Relaxed surfaces of Sb2Ga40Ho21 (P-1)

Miller indices refer to the conventional cell with roughly a = 8.3 Å, b = 8.3 Å, c = 19.1 Å, alpha = 88.9°, beta = 88.9°, gamma = 98.2°. A slab's termination, or an adsorbate's site, needn't be the most stable one. Unless it was free, the lattice is the bulk crystal's, which may come from another functional.

A (001) slab with H added as an adsorbate (40 Ga, 1 H, 21 Ho and 2 Sb atoms), relaxed in r2SCAN with the first 51 atoms held:
64
Lattice="8.3101 0 0 1.1333 8.2395 0 0 0 32.9017" pbc="T T F"
Sb 2.107 0.761 6.329
Ga 5.04 3.792 6.669
Ga 8.149 6.503 6.668
Ho 7.358 1.144 7.226
Ho 2.142 3.845 7.225
Ho 5.302 6.633 7.183
Ga 7.367 4.261 7.361
Ga 4.255 1.675 7.602
Ga 2.043 6.994 7.599
Ga 5.272 0.285 9.315
Ga 8.352 3.129 9.346
Ga 3.279 5.797 9.312
Ho 2.15 0.711 9.76
Ho 5.326 3.46 9.868
Ho 8.437 6.177 9.864
Ga 7.36 1.108 10.262
Ga 2.175 3.843 10.264
Ga 5.294 6.641 10.328
Ga 3.236 2.639 12.054
Ga 6.395 5.376 12.052
Ga 1.225 8.139 12.06
Ho 5.312 0.292 12.511
Ho 8.431 3.035 12.507
Ho 3.264 5.762 12.504
Ga 2.188 0.669 12.942
Ga 5.327 3.415 12.971
Ga 8.482 6.167 12.968
Ga 6.407 2.182 14.733
Ga 1.249 4.921 14.723
Ga 4.385 7.687 14.725
Ho 3.281 2.588 15.198
Ho 6.426 5.345 15.203
Ho 1.265 8.086 15.201
Ga 5.322 0.246 15.677
Ga 8.457 3.012 15.679
Ga 3.3 5.751 15.668
Ga 1.224 1.766 17.433
Ga 4.38 4.518 17.43
Ga 7.519 7.264 17.459
Ho 6.442 2.171 17.897
Ho 1.275 4.898 17.895
Ho 4.395 7.641 17.89
Ga 3.311 2.558 18.35
Ga 6.471 5.295 18.348
Ga 1.305 8.034 18.342
Ga 4.413 1.292 20.074
Ga 7.531 4.09 20.138
Ga 2.347 6.825 20.14
Ho 1.27 1.757 20.538
Ho 4.38 4.473 20.533
Ho 7.557 7.222 20.641
Ga 4.455 7.614 21.048
Ga 1.358 4.804 21.059
Ga 6.365 2.214 21.16
Ga 7.574 0.882 22.75
Ga 5.398 6.286 22.868
Ga 2.404 3.822 23.08
Ho 4.271 1.256 23.198
Ho 7.585 4.154 23.193
Ho 2.366 6.935 23.151
Ga 1.312 1.75 23.626
Ga 4.749 4.082 23.759
Sb 7.56 7.189 24.136
H 2.26 0.523 24.318

A (001) slab with H added as an adsorbate (40 Ga, 1 H, 21 Ho and 2 Sb atoms), relaxed in r2SCAN with the first 51 atoms held:
64
Lattice="8.3101 0 0 1.1333 8.2395 0 0 0 32.9017" pbc="T T F"
Sb 2.107 0.761 6.329
Ga 5.04 3.792 6.669
Ga 8.149 6.503 6.668
Ho 7.358 1.144 7.226
Ho 2.142 3.845 7.225
Ho 5.302 6.633 7.183
Ga 7.367 4.261 7.361
Ga 4.255 1.675 7.602
Ga 2.043 6.994 7.599
Ga 5.272 0.285 9.315
Ga 8.352 3.129 9.346
Ga 3.279 5.797 9.312
Ho 2.15 0.711 9.76
Ho 5.326 3.46 9.868
Ho 8.437 6.177 9.864
Ga 7.36 1.108 10.262
Ga 2.175 3.843 10.264
Ga 5.294 6.641 10.328
Ga 3.236 2.639 12.054
Ga 6.395 5.376 12.052
Ga 1.225 8.139 12.06
Ho 5.312 0.292 12.511
Ho 8.431 3.035 12.507
Ho 3.264 5.762 12.504
Ga 2.188 0.669 12.942
Ga 5.327 3.415 12.971
Ga 8.482 6.167 12.968
Ga 6.407 2.182 14.733
Ga 1.249 4.921 14.723
Ga 4.385 7.687 14.725
Ho 3.281 2.588 15.198
Ho 6.426 5.345 15.203
Ho 1.265 8.086 15.201
Ga 5.322 0.246 15.677
Ga 8.457 3.012 15.679
Ga 3.3 5.751 15.668
Ga 1.224 1.766 17.433
Ga 4.38 4.518 17.43
Ga 7.519 7.264 17.459
Ho 6.442 2.171 17.897
Ho 1.275 4.898 17.895
Ho 4.395 7.641 17.89
Ga 3.311 2.558 18.35
Ga 6.471 5.295 18.348
Ga 1.305 8.034 18.342
Ga 4.413 1.292 20.074
Ga 7.531 4.09 20.138
Ga 2.347 6.825 20.14
Ho 1.27 1.757 20.538
Ho 4.38 4.473 20.533
Ho 7.557 7.222 20.641
Ga 6.533 2.035 20.946
Ga 1.368 4.765 21.037
Ga 4.355 7.772 21.238
Ga 5.513 6.232 22.722
Ga 7.74 0.904 22.862
Ga 2.289 3.592 23.071
Ho 7.484 4.012 23.139
Ho 2.34 6.611 23.208
Ho 4.673 1.378 23.261
Ga 1.822 1.191 23.6
Ga 4.571 4.231 23.716
H 6.874 2.007 23.926
Sb 7.63 7.074 24.101

A (001) slab with H added as an adsorbate (40 Ga, 1 H, 21 Ho and 2 Sb atoms), relaxed in r2SCAN with the first 51 atoms held:
64
Lattice="8.3101 0 0 1.1333 8.2395 0 0 0 32.9017" pbc="T T F"
Sb 2.107 0.761 6.329
Ga 5.04 3.792 6.669
Ga 8.149 6.503 6.668
Ho 7.358 1.144 7.226
Ho 2.142 3.845 7.225
Ho 5.302 6.633 7.183
Ga 7.367 4.261 7.361
Ga 4.255 1.675 7.602
Ga 2.043 6.994 7.599
Ga 5.272 0.285 9.315
Ga 8.352 3.129 9.346
Ga 3.279 5.797 9.312
Ho 2.15 0.711 9.76
Ho 5.326 3.46 9.868
Ho 8.437 6.177 9.864
Ga 7.36 1.108 10.262
Ga 2.175 3.843 10.264
Ga 5.294 6.641 10.328
Ga 3.236 2.639 12.054
Ga 6.395 5.376 12.052
Ga 1.225 8.139 12.06
Ho 5.312 0.292 12.511
Ho 8.431 3.035 12.507
Ho 3.264 5.762 12.504
Ga 2.188 0.669 12.942
Ga 5.327 3.415 12.971
Ga 8.482 6.167 12.968
Ga 6.407 2.182 14.733
Ga 1.249 4.921 14.723
Ga 4.385 7.687 14.725
Ho 3.281 2.588 15.198
Ho 6.426 5.345 15.203
Ho 1.265 8.086 15.201
Ga 5.322 0.246 15.677
Ga 8.457 3.012 15.679
Ga 3.3 5.751 15.668
Ga 1.224 1.766 17.433
Ga 4.38 4.518 17.43
Ga 7.519 7.264 17.459
Ho 6.442 2.171 17.897
Ho 1.275 4.898 17.895
Ho 4.395 7.641 17.89
Ga 3.311 2.558 18.35
Ga 6.471 5.295 18.348
Ga 1.305 8.034 18.342
Ga 4.413 1.292 20.074
Ga 7.531 4.09 20.138
Ga 2.347 6.825 20.14
Ho 1.27 1.757 20.538
Ho 4.38 4.473 20.533
Ho 7.557 7.222 20.641
Ga 1.341 4.826 21.062
Ga 4.462 7.613 21.077
Ga 6.387 2.185 21.168
Ga 7.74 0.768 22.575
Ga 2.486 3.602 22.832
Ga 5.468 6.248 22.847
Ho 4.319 1.25 23.229
Ho 2.403 6.821 23.18
Ho 7.681 4.015 23.252
Ga 4.742 4.082 23.743
Ga 1.42 1.571 23.953
Sb 7.64 7.176 24.075
H 8.606 2.563 24.7

A (001) slab (40 Ga, 21 Ho and 2 Sb atoms), relaxed in r2SCAN with the first 51 atoms held:
63
Lattice="8.3101 0 0 1.1333 8.2395 0 0 0 32.9017" pbc="T T F"
Sb 2.107 0.761 6.329
Ga 5.04 3.792 6.669
Ga 8.149 6.503 6.668
Ho 7.358 1.144 7.226
Ho 2.142 3.845 7.225
Ho 5.302 6.633 7.183
Ga 7.367 4.261 7.361
Ga 4.255 1.675 7.602
Ga 2.043 6.994 7.599
Ga 5.272 0.285 9.315
Ga 8.352 3.129 9.346
Ga 3.279 5.797 9.312
Ho 2.15 0.711 9.76
Ho 5.326 3.46 9.868
Ho 8.437 6.177 9.864
Ga 7.36 1.108 10.262
Ga 2.175 3.843 10.264
Ga 5.294 6.641 10.328
Ga 3.236 2.639 12.054
Ga 6.395 5.376 12.052
Ga 1.225 8.139 12.06
Ho 5.312 0.292 12.511
Ho 8.431 3.035 12.507
Ho 3.264 5.762 12.504
Ga 2.188 0.669 12.942
Ga 5.327 3.415 12.971
Ga 8.482 6.167 12.968
Ga 6.407 2.182 14.733
Ga 1.249 4.921 14.723
Ga 4.385 7.687 14.725
Ho 3.281 2.588 15.198
Ho 6.426 5.345 15.203
Ho 1.265 8.086 15.201
Ga 5.322 0.246 15.677
Ga 8.457 3.012 15.679
Ga 3.3 5.751 15.668
Ga 1.224 1.766 17.433
Ga 4.38 4.518 17.43
Ga 7.519 7.264 17.459
Ho 6.442 2.171 17.897
Ho 1.275 4.898 17.895
Ho 4.395 7.641 17.89
Ga 3.311 2.558 18.35
Ga 6.471 5.295 18.348
Ga 1.305 8.034 18.342
Ga 4.413 1.292 20.074
Ga 7.531 4.09 20.138
Ga 2.347 6.825 20.14
Ho 1.27 1.757 20.538
Ho 4.38 4.473 20.533
Ho 7.557 7.222 20.641
Ga 6.427 2.136 21.091
Ga 1.355 4.806 21.054
Ga 4.45 7.63 21.068
Ga 7.665 0.935 22.798
Ga 5.447 6.263 22.813
Ga 2.347 3.668 23.022
Ho 4.396 1.294 23.214
Ho 7.573 4.086 23.178
Ho 2.359 6.793 23.174
Ga 1.551 1.44 23.733
Ga 4.674 4.137 23.734
Sb 7.603 7.174 24.076
